Relaxed structures from a DFT study of these cases:
- the reaction Zn(PMe3)* + PMe3(g) → Zn(PMe3)2* at a top Zn atom (originally bonded to 4 Cl) on δ-ZnCl2(100)
- the reaction Zn(PMe3)2* + 2 Cl* → Zn vacancy + ZnCl2(PMe3)2(g) at a top Zn atom (originally bonded to 4 Cl) on δ-ZnCl2(100)
- the reaction Zn* + 2 Cl* → Zn vacancy + ZnCl2(g) at a top Zn atom (originally bonded to 4 Cl) on δ-ZnCl2(100)
- the reaction Zn* + 2 Cl* + 2 PMe3(g) → Zn vacancy + ZnCl2(PMe3)2(g) at a top Zn atom (originally bonded to 4 Cl) on δ-ZnCl2(100)
- the vacancy left by removing a top Zn atom (originally bonded to 4 Cl) and 2 Cl on δ-ZnCl2(100)
- the etch reaction ZnCl2(s) + 2 PMe3(g) → ZnCl2(PMe3)2(g) of bulk ZnCl2 (Pna21)
- a top Zn atom (originally bonded to 4 Cl) carrying 1 PMe3 on δ-ZnCl2(100)
- a top Zn atom (originally bonded to 4 Cl) carrying 2 PMe3 on δ-ZnCl2(100)

They can include metastable forms and reference structures, such as a clean host or a free molecule. Learned potentials proposed many of the starting structures, and made any amorphous part.

A slab (C6Cl48H18P2Zn24), relaxed in r2SCAN+rVV10 with the first 25 atoms held:
98
Lattice="14.2558 0 0 6.3256 12.7756 0 0 0 30" pbc="T T F"
Cl 6.195 4.799 6
Cl 2.006 2.344 6.452
Cl 12.91 4.214 7.251
Cl 17.442 6.959 7.283
Cl 15.6 10.086 7.442
Zn 5.166 5.854 7.519
Cl 10.482 6.869 7.508
Cl 8.412 10.094 7.647
Cl 7.174 0.684 7.755
Zn 14.795 3.113 7.762
Cl 14.066 0.387 8.644
Zn 17.054 8.763 8.643
Zn 15.07 12.024 8.582
Zn 12.102 5.801 8.713
Zn 9.831 8.683 8.748
Cl 10.554 0.621 8.873
Cl 4.771 3.65 9.021
Cl 8.427 3.988 9.052
Cl 6.236 7.026 9.148
Cl 18.858 10.069 9.106
Zn 7.963 11.846 9.054
Zn 6.776 2.445 9.185
Cl 13.71 7.322 9.242
Cl 11.514 10.148 9.256
Cl 3.399 0.429 9.473
Zn 18.562 12.203 9.763
Cl 15.345 3.511 9.922
Zn 7.917 5.892 10.181
Zn 3.115 2.541 10.25
Zn 13.23 9.231 10.421
Cl 11.503 4.481 10.459
Cl 16.646 7.588 10.57
Cl 14.716 10.99 10.577
Cl 9.377 7.565 10.691
Cl 7.753 10.711 11.031
Cl 6.252 1.259 11.053
Cl 18.753 12.437 12.033
Cl 7.093 5.242 12.203
Cl 5.493 8.474 12.196
Cl 9.412 2.363 12.263
Cl 14.456 5.766 12.314
Cl 3.556 3.118 12.428
Zn 12.366 4.926 12.501
Zn 17.542 8.13 12.561
Cl 12.933 9.142 12.678
Zn 7.378 1.521 13
Zn 8.66 11.457 12.967
Cl 16.345 9.862 13.398
Cl 1.176 0.583 13.456
Cl 10.931 6.303 13.591
Cl 10.786 11.85 13.594
Cl 12.658 3.029 13.701
Zn 17.918 11.39 13.894
Cl 14.131 12.385 13.935
Cl 3.283 6.474 14.123
Zn 10.563 2.297 14.189
Cl 8.391 9.53 14.218
Zn 2.665 2.128 14.278
Zn 6.361 8.521 14.259
Zn 7.691 4.758 14.354
Zn 15.418 5.68 14.357
Cl 6.354 2.925 14.5
Zn 12.314 7.889 14.464
Cl 11.012 0.34 15.3
Cl 5 10.083 15.308
Cl 15.629 3.7 15.405
Cl 9.492 3.883 15.501
Cl 6.839 6.622 15.461
Cl 14.097 7.018 15.64
H 14.344 10.515 15.65
H 7.103 11.763 15.794
Zn 10.867 11.672 15.931
Cl 3.851 1.417 16.046
Cl 11.287 9.06 16.056
H 7.815 0.964 16.211
H 1.229 0.456 16.675
C 14.226 10.648 16.721
C 7.402 12.157 16.761
H 8.239 9.103 16.934
H 15.172 10.997 17.142
P 12.928 11.864 17.099
C 7.401 0.714 17.184
H 13.951 9.695 17.17
P 8.938 11.383 17.329
H 6.662 1.47 17.45
H 6.608 11.954 17.482
C 8.465 9.698 17.817
H 8.198 0.692 17.93
H 9.297 9.221 18.335
H 7.592 9.733 18.472
H 3.21 0.451 18.778
C 12.62 11.502 18.862
C 9.18 12.209 18.937
H 12.092 10.553 18.962
H 12.031 12.299 19.314
H 13.575 11.431 19.387
H 9.9 11.66 19.541
H 8.228 12.243 19.47

A slab (C6Cl48H18P2Zn24), relaxed in r2SCAN+rVV10 with the first 25 atoms held:
98
Lattice="14.2558 0 0 6.3256 12.7756 0 0 0 30" pbc="T T F"
Cl 6.195 4.799 6
Cl 2.006 2.344 6.452
Cl 12.91 4.214 7.251
Cl 17.442 6.959 7.283
Cl 15.6 10.086 7.442
Zn 5.166 5.854 7.519
Cl 10.482 6.869 7.508
Cl 8.412 10.094 7.647
Cl 7.174 0.684 7.755
Zn 14.795 3.113 7.762
Cl 14.066 0.387 8.644
Zn 17.054 8.763 8.643
Zn 15.07 12.024 8.582
Zn 12.102 5.801 8.713
Zn 9.831 8.683 8.748
Cl 10.554 0.621 8.873
Cl 4.771 3.65 9.021
Cl 8.427 3.988 9.052
Cl 6.236 7.026 9.148
Cl 18.858 10.069 9.106
Zn 7.963 11.846 9.054
Zn 6.776 2.445 9.185
Cl 13.71 7.322 9.242
Cl 11.514 10.148 9.256
Cl 3.399 0.429 9.473
Zn 18.561 12.203 9.764
Cl 15.344 3.515 9.922
Zn 7.917 5.892 10.181
Zn 3.112 2.541 10.252
Zn 13.232 9.232 10.418
Cl 11.491 4.5 10.468
Cl 16.653 7.582 10.568
Cl 14.723 10.986 10.576
Cl 9.377 7.565 10.693
Cl 6.246 1.254 11.05
Cl 7.763 10.715 11.036
Cl 18.75 12.425 12.033
Cl 7.092 5.231 12.197
Cl 5.506 8.47 12.19
Cl 9.407 2.343 12.251
Cl 14.449 5.789 12.317
Cl 3.546 3.11 12.432
Zn 12.364 4.94 12.508
Zn 17.555 8.12 12.556
Cl 12.898 9.169 12.668
Zn 7.377 1.497 12.996
Zn 8.667 11.46 12.973
Cl 16.349 9.842 13.402
Cl 1.166 0.576 13.468
Cl 10.95 6.314 13.629
Cl 10.785 11.881 13.615
Cl 12.655 3.018 13.667
Zn 17.922 11.371 13.896
Cl 14.14 12.366 13.935
Cl 3.299 6.456 14.111
Zn 10.569 2.278 14.17
Cl 8.409 9.524 14.214
Zn 2.643 2.136 14.287
Zn 7.686 4.737 14.349
Zn 6.381 8.511 14.251
Zn 15.422 5.7 14.357
Cl 6.342 2.907 14.487
Zn 12.332 7.92 14.472
Cl 11.026 0.328 15.294
Cl 5.014 10.066 15.303
Cl 15.59 3.711 15.392
Cl 9.489 3.854 15.487
Cl 6.852 6.609 15.454
Cl 14.137 7.078 15.635
H 14.3 10.514 15.702
H 7.11 11.746 15.793
Zn 10.867 11.693 15.951
Cl 3.821 1.447 16.067
Cl 11.313 9.099 16.066
H 7.898 0.954 16.191
H 1.211 0.444 16.679
C 14.22 10.703 16.77
C 7.395 12.142 16.763
H 8.276 9.098 16.93
C 7.41 0.781 17.146
H 15.178 11.078 17.137
P 12.926 11.934 17.113
H 6.668 1.564 17.3
H 13.967 9.772 17.275
P 8.936 11.387 17.343
H 6.597 11.929 17.476
C 8.48 9.694 17.818
H 8.151 0.805 17.948
H 9.31 9.226 18.348
H 7.597 9.714 18.46
H 3.134 0.469 18.8
C 12.603 11.642 18.886
H 12.085 10.692 19.022
C 9.148 12.211 18.955
H 11.996 12.45 19.293
H 13.549 11.609 19.429
H 8.195 12.204 19.488
H 9.891 11.693 19.557

A slab (C6Cl48H18P2Zn24), relaxed in r2SCAN+rVV10 with the first 25 atoms held:
98
Lattice="14.2558 0 0 6.3256 12.7756 0 0 0 30" pbc="T T F"
Cl 6.195 4.799 6
Cl 2.006 2.344 6.452
Cl 12.91 4.214 7.251
Cl 17.442 6.959 7.283
Cl 15.6 10.086 7.442
Zn 5.166 5.854 7.519
Cl 10.482 6.869 7.508
Cl 8.412 10.094 7.647
Cl 7.174 0.684 7.755
Zn 14.795 3.113 7.762
Cl 14.066 0.387 8.644
Zn 17.054 8.763 8.643
Zn 15.07 12.024 8.582
Zn 12.102 5.801 8.713
Zn 9.831 8.683 8.748
Cl 10.554 0.621 8.873
Cl 4.771 3.65 9.021
Cl 8.427 3.988 9.052
Cl 6.236 7.026 9.148
Cl 18.858 10.069 9.106
Zn 7.963 11.846 9.054
Zn 6.776 2.445 9.185
Cl 13.71 7.322 9.242
Cl 11.514 10.148 9.256
Cl 3.399 0.429 9.473
Zn 18.561 12.202 9.746
Cl 15.339 3.535 9.922
Zn 3.104 2.543 10.247
Zn 7.902 5.883 10.196
Zn 13.255 9.242 10.388
Cl 16.741 7.517 10.539
Cl 11.417 4.695 10.581
Cl 14.756 10.963 10.582
Cl 9.314 7.585 10.713
Cl 6.231 1.24 11.054
Cl 7.821 10.787 11.094
Cl 18.803 12.408 11.998
Cl 7.029 5.04 12.137
Cl 9.4 2.077 12.177
Cl 5.674 8.425 12.155
Cl 14.443 5.962 12.314
Cl 3.504 3.08 12.446
Zn 17.721 8.07 12.487
Cl 12.395 9.223 12.478
Zn 12.368 5.111 12.611
Zn 7.406 1.217 13.004
Zn 8.657 11.556 13.056
Cl 16.459 9.772 13.293
Cl 12.674 3.027 13.47
Cl 1.037 0.589 13.597
Cl 10.73 12.179 13.694
Zn 18.002 11.309 13.842
Zn 10.646 2.203 14.028
Cl 3.441 6.388 14.023
Cl 14.074 12.078 13.959
Cl 11.212 6.403 14.063
Zn 6.533 8.486 14.225
Zn 2.44 2.268 14.287
Zn 7.66 4.585 14.271
Zn 15.496 5.906 14.318
Cl 8.531 9.575 14.27
Cl 6.425 2.681 14.535
Zn 12.562 8.228 14.497
Cl 11.121 0.291 15.208
Cl 5.083 9.993 15.246
Cl 9.556 3.795 15.318
Cl 15.403 3.906 15.332
Cl 6.976 6.535 15.366
Cl 14.481 7.536 15.535
H 7.162 11.545 15.906
Zn 10.924 12.052 16.017
Cl 3.573 1.706 16.134
Cl 11.706 9.584 16.065
H 8.137 1.09 16.326
H 14.85 12.16 16.53
H 1.085 0.326 16.709
C 7.41 12.021 16.849
C 8.093 0.253 17.021
H 8.731 9.144 17.022
P 9.046 11.501 17.421
P 12.7 12.705 17.483
H 6.657 11.744 17.59
H 6.007 2.283 17.759
H 8.654 0.495 17.927
C 8.85 9.762 17.911
H 13.328 10.523 18.265
C 5.958 1.425 18.431
H 9.745 9.423 18.433
H 7.978 9.652 18.559
C 12.891 11.4 18.743
H 2.775 0.676 18.83
H 4.95 1.375 18.835
C 9.132 12.378 19.02
H 6.673 1.554 19.246
H 11.93 11.107 19.162
H 13.546 11.748 19.544
H 8.269 12.101 19.629
H 10.041 12.136 19.569

A slab (C6Cl48H18P2Zn24), relaxed in r2SCAN+rVV10 with the first 25 atoms held:
98
Lattice="14.2558 0 0 6.3256 12.7756 0 0 0 30" pbc="T T F"
Cl 6.195 4.799 6
Cl 2.006 2.344 6.452
Cl 12.91 4.214 7.251
Cl 17.442 6.959 7.283
Cl 15.6 10.086 7.442
Zn 5.166 5.854 7.519
Cl 10.482 6.869 7.508
Cl 8.412 10.094 7.647
Cl 7.174 0.684 7.755
Zn 14.795 3.113 7.762
Cl 14.066 0.387 8.644
Zn 17.054 8.763 8.643
Zn 15.07 12.024 8.582
Zn 12.102 5.801 8.713
Zn 9.831 8.683 8.748
Cl 10.554 0.621 8.873
Cl 4.771 3.65 9.021
Cl 8.427 3.988 9.052
Cl 6.236 7.026 9.148
Cl 18.858 10.069 9.106
Zn 7.963 11.846 9.054
Zn 6.776 2.445 9.185
Cl 13.71 7.322 9.242
Cl 11.514 10.148 9.256
Cl 3.399 0.429 9.473
Zn 18.568 12.202 9.756
Cl 15.353 3.541 9.904
Zn 3.114 2.533 10.244
Zn 7.923 5.898 10.174
Zn 13.264 9.25 10.381
Cl 11.48 4.548 10.524
Cl 16.626 7.649 10.61
Cl 14.745 11.009 10.591
Cl 9.357 7.588 10.704
Cl 7.506 10.715 10.982
Cl 6.275 1.277 11.072
Cl 18.693 12.498 12.025
Cl 7.116 5.184 12.186
Cl 5.496 8.439 12.245
Cl 9.324 2.093 12.367
Cl 3.412 3.048 12.439
Cl 14.512 5.731 12.389
Zn 12.394 4.958 12.555
Zn 17.53 8.117 12.624
Cl 12.816 9.237 12.601
Zn 8.411 11.426 12.91
Cl 10.412 12.373 12.997
Zn 7.242 1.397 13.132
Cl 16.382 9.879 13.501
Cl 12.643 3.034 13.739
Cl 11.073 6.381 13.739
Cl 0.924 0.358 13.908
Zn 18.001 11.404 13.905
Zn 2.924 1.519 14.088
Cl 3.344 6.425 14.127
Zn 10.565 2.29 14.217
Cl 8.549 9.499 14.17
Zn 6.479 8.561 14.253
Cl 13.615 12.305 14.272
Zn 7.644 4.76 14.354
Zn 15.558 5.406 14.398
Zn 12.632 7.914 14.411
Cl 6.279 2.957 14.553
Cl 10.915 0.299 15.314
Cl 5.186 10.207 15.284
Cl 15.927 3.452 15.368
Cl 9.475 3.906 15.473
Cl 6.9 6.656 15.474
Cl 14.275 6.927 15.636
Cl 11.718 9.38 15.921
Cl 4.04 1.026 16.073
H 14.905 11.021 16.163
H 7.607 11.413 16.197
H 7.923 1.152 16.385
Zn 11.296 11.674 16.539
H 8.854 8.83 17.003
H 1.548 0.057 17.207
C 14.669 10.943 17.224
C 7.802 11.746 17.215
C 7.679 0.993 17.433
H 14.343 9.925 17.435
P 13.336 12.099 17.629
H 6.927 1.727 17.723
P 9.357 11.037 17.807
H 15.557 11.181 17.813
H 6.975 11.43 17.855
H 8.576 1.116 18.044
C 9.024 9.264 17.988
H 9.887 8.764 18.428
H 8.143 9.105 18.614
C 13.165 11.915 19.437
C 9.46 11.654 19.52
H 9.618 12.734 19.503
H 12.829 10.905 19.674
H 12.437 12.63 19.82
H 14.126 12.09 19.926
H 10.29 11.184 20.046
H 8.533 11.441 20.055
